Relaxed structures: Ima2 Sr2In2O5(100) on Fm-3m MgO(100)

1 cell of Sr2In2O5(100) on 4 of MgO(100), with [010] along [011]; the film is strained by +1.7% and −2.3% in the plane and +0.7% along its normal. The learned potential PET-MAD placed the film on the substrate, for up to three pairs of terminations. DFT then relaxed up to 6 Å on each side of the interface, with the rest of the substrate held and the rest of the film rigid, and the same atoms of each slab alone.

The interface (12 In, 36 Mg, 66 O and 12 Sr atoms), relaxed in r2SCAN+rVV10:
126
Lattice="5.9181 0 0 0 5.9181 0 0 0 57.6" pbc="T T F"
Mg 2.956 0 7.19
Mg 5.915 0 7.19
O 1.477 1.479 7.174
O 4.436 1.479 7.174
Mg 2.956 2.959 7.19
Mg 5.915 2.959 7.19
O 1.477 4.438 7.174
O 4.436 4.438 7.174
O 2.956 -0.001 9.297
O 5.915 -0.001 9.297
Mg 1.477 1.479 9.278
Mg 4.436 1.479 9.278
O 2.956 2.958 9.297
O 5.915 2.958 9.297
Mg 1.477 4.438 9.278
Mg 4.436 4.438 9.278
Mg 2.957 0 11.373
Mg 5.916 0 11.373
O 1.478 1.479 11.39
O 4.437 1.479 11.39
Mg 2.957 2.959 11.373
Mg 5.916 2.959 11.373
O 1.478 4.438 11.39
O 4.437 4.438 11.39
O 0 0 13.473
O 2.959 0 13.473
Mg 1.48 1.48 13.473
Mg 4.439 1.48 13.473
O 0 2.959 13.473
O 2.959 2.959 13.473
Mg 1.48 4.439 13.473
Mg 4.439 4.439 13.473
Mg 0 0 15.565
Mg 2.959 0 15.565
O 1.48 1.48 15.565
O 4.439 1.48 15.565
Mg 0 2.959 15.565
Mg 2.959 2.959 15.565
O 1.48 4.439 15.565
O 4.439 4.439 15.565
O 0 0 17.658
O 2.959 0 17.658
Mg 1.48 1.48 17.658
Mg 4.439 1.48 17.658
O 0 2.959 17.658
O 2.959 2.959 17.658
Mg 1.48 4.439 17.658
Mg 4.439 4.439 17.658
O 1.482 4.44 19.75
Mg 0.003 0.003 19.759
Mg 2.958 0.002 19.764
O 1.482 1.48 19.76
O 4.437 1.482 19.77
Mg 0.004 2.958 19.766
Mg 2.956 2.959 19.759
O 4.438 4.438 19.763
Mg 1.493 4.448 21.825
Mg 1.5 1.473 21.894
Mg 4.421 1.479 21.859
O 0.024 2.971 21.856
O 2.936 2.974 21.881
Mg 4.422 4.443 21.871
O 0.02 5.909 21.854
O 2.945 5.908 21.873
Mg 5.868 0.036 23.88
O 4.465 1.501 23.913
Mg 5.878 2.928 23.934
O 4.464 4.417 23.908
O 1.465 1.488 23.998
Mg 3.007 2.932 24
Mg 3.083 0.052 24.23
O 1.393 4.415 24.249
O 3.18 5.73 26.199
In 1.435 4.892 26.382
O 0.411 4.841 28.026
O 4.171 2.594 28.158
Sr 3.91 5.091 28.532
Sr 0.596 2.303 28.718
O 2.236 0.752 29.984
In 3.746 2.225 30.208
O 2.274 3.727 30.159
O 5.201 0.685 30.426
In 0.82 5.181 30.398
O 5.336 3.641 30.653
Sr 3.674 5.057 32.013
Sr 0.959 2.124 32.053
O 3.34 2.48 32.518
O 1.277 5.449 32.521
In 4.141 1.978 34.309
O 0.156 2.837 34.308
In 0.474 4.93 34.308
O 4.467 5.804 34.308
O 3.338 2.483 36.097
O 1.279 5.449 36.095
Sr 0.952 2.138 36.588
Sr 3.667 5.115 36.593
O 5.245 0.741 38.041
O 5.308 3.698 38.038
In 3.795 2.239 38.3
In 0.836 5.198 38.3
O 2.348 0.74 38.563
O 2.287 3.701 38.557
Sr 0.71 2.157 40.009
Sr 3.91 5.1 40.011
O 4.236 2.49 40.505
O 0.381 5.439 40.502
In 3.433 1.971 42.293
O 1.508 2.845 42.293
In 1.182 4.937 42.293
O 3.115 5.796 42.292
O 4.238 2.49 44.079
O 0.378 5.442 44.081
Sr 0.708 2.156 44.577
Sr 3.911 5.097 44.572
O 2.306 3.713 45.926
O 2.299 0.771 45.992
In 0.863 5.179 46.212
In 3.814 2.217 46.349
O 5.265 0.681 46.541
O 5.393 3.656 46.536
Sr 1.038 2.124 47.915
Sr 3.746 4.952 48.183
O 3.336 2.519 48.371
O 1.356 5.448 48.547
In 0.474 5.168 50.29
O 4.511 5.075 50.593

The strained slab of Ima2 Sr2In2O5(100) alone (12 In, 30 O and 12 Sr atoms), relaxed in r2SCAN+rVV10:
54
Lattice="5.9181 0 0 0 5.9181 0 0 0 38.4" pbc="T T F"
O 3.223 5.722 6.803
In 1.45 5.401 7.306
O 0.367 5.002 8.836
O 4.419 2.13 9.127
Sr 4.003 5.67 9.363
Sr 0.78 2.57 9.559
O 2.212 1.059 10.902
O 2.575 4.065 10.888
In 3.906 2.398 11.149
In 0.951 5.345 11.328
O 5.227 0.722 11.55
O 5.596 3.695 11.539
Sr 3.824 5.151 12.946
Sr 1.075 2.197 12.987
O 3.481 2.608 13.434
O 1.418 5.578 13.437
O 4.608 0.014 15.224
In 4.282 2.107 15.224
O 0.298 2.966 15.224
In 0.615 5.059 15.224
O 3.479 2.612 17.013
O 1.421 5.577 17.01
Sr 1.093 2.266 17.504
Sr 3.808 5.243 17.508
O 5.386 0.869 18.956
O 5.449 3.827 18.953
In 3.936 2.368 19.215
In 0.977 5.326 19.216
O 2.489 0.869 19.479
O 2.428 3.829 19.473
Sr 0.852 2.285 20.924
Sr 4.052 5.229 20.927
O 4.377 2.619 21.421
O 0.522 5.567 21.418
O 3.257 0.007 23.208
In 3.574 2.1 23.208
O 1.649 2.973 23.208
In 1.323 5.066 23.209
O 4.38 2.618 24.994
O 0.52 5.571 24.997
Sr 0.849 2.284 25.492
Sr 4.052 5.225 25.488
O 2.447 3.842 26.841
O 2.441 0.899 26.908
In 1.005 5.308 27.128
In 3.955 2.345 27.264
O 5.406 0.81 27.457
O 5.534 3.785 27.452
Sr 1.179 2.252 28.831
Sr 3.887 5.08 29.099
O 3.477 2.648 29.286
O 1.498 5.577 29.462
In 0.615 5.297 31.206
O 4.652 5.203 31.509
